VRe2 (Fd-3m)

VRe2 was built from WMn2 (Fd-3m; itself a constructed crystal) by replacing W by V, then replacing Mn by Re.

How was it computed?
Structure relaxed by PBEsol in the program VASP. Also run on that structure: the hybrid HSE06 (VASP). Relaxed separately: the machine-learned potential MACE-MPA-0 and r2SCAN (GPAW).

Computing times, on virtual CPUs of a shared Intel Xeon server
Method | k-points | One run
PBEsol (VASP) | 10×10×10 | not given
r2SCAN (GPAW) | 10×10×10 | 3.6 min on 8 CPUs
SCAN+rVV10 (VASP) | 10×10×10 | not given
HSE06 (VASP) | 8×8×8 | not given
MACE-MPA-0 | n/a | under 1 s on 1 CPU
PBEsol+DMFT (w2dynamics) | 14×14×14 | not given
One run is the wall time to compute the 6-atom cell from scratch, at fixed geometry with those k-points, plus any analysis of its bands, orbitals and charges, which differs between methods. HSE06 (VASP) takes its exact exchange from every second k-point along each axis. DMFT's k-points and times are for primitive cells, which can have fewer atoms, and one run covers its bands and all the iterations of its loop.

HSE06 tends to make a metal's bands too wide and its moments too large, so a GGA is often nearer to measurement. The density of states is a broadened average over interpolated bands, and can be 20% or more from the value at the Fermi level itself. Bulk VRe2 was computed with parallel spins. At its relaxed geometry under PBEsol, the lower of two antiparallel starts ends within 15 meV per magnetic atom, so the true order is left open.

Where are the atoms?
The crystal is cubic (Fd-3m). Its primitive cell in POSCAR format:
VRe2
1.0
0 3.5826 3.5826
3.5826 0 3.5826
3.5826 3.5826 0
Re V
4 2
Direct
0.125 0.125 0.125
0.625 0.125 0.125
0.125 0.125 0.625
0.125 0.625 0.125
0.75 0.75 0.75
0.5 0.5 0.5

What is known of its stability?
At 0 K, MACE-MPA-0 finds it unstable, with imaginary vibration at the zone centre (down to 39i cm⁻¹). In PBEsol it is unstable against its elements.

What does the calculation predict?
Property | PBEsol | HSE06 | MACE-MPA-0 | r2SCAN
Formation energy (eV/atom) | 0.228 | n/a | 0.196 | n/a
Spin moment per atom (μB) | 0.35 | 0.61 | n/a | 0.54
Volume per atom (Å³) | 15.33 | n/a | 15.95 | n/a
Bulk modulus (GPa) | 278 | n/a | 292 | n/a
Density of states at E_F (states/eV per atom) | 1.23 | 0.43 | n/a | 0.70
Shear modulus (GPa) | 92 | n/a | 113 | n/a

It has no band gap in PBEsol, and the states at the Fermi level are mainly V d and Re d. It has none in HSE06 either. All-electron LDA (VWN) in the program FLEUR disagrees on the spin moment per atom, giving 0.10 μB. Dynamical mean-field theory (PBEsol+DMFT in w2dynamics; U = 4.9 eV and J = 0.64 eV on V d) describes the paramagnet at 600 K. Such results depend on U and J. The paramagnet is a Fermi liquid. It has a mass enhancement of 1.5 and unscreened d moments of up to 0.8 μB.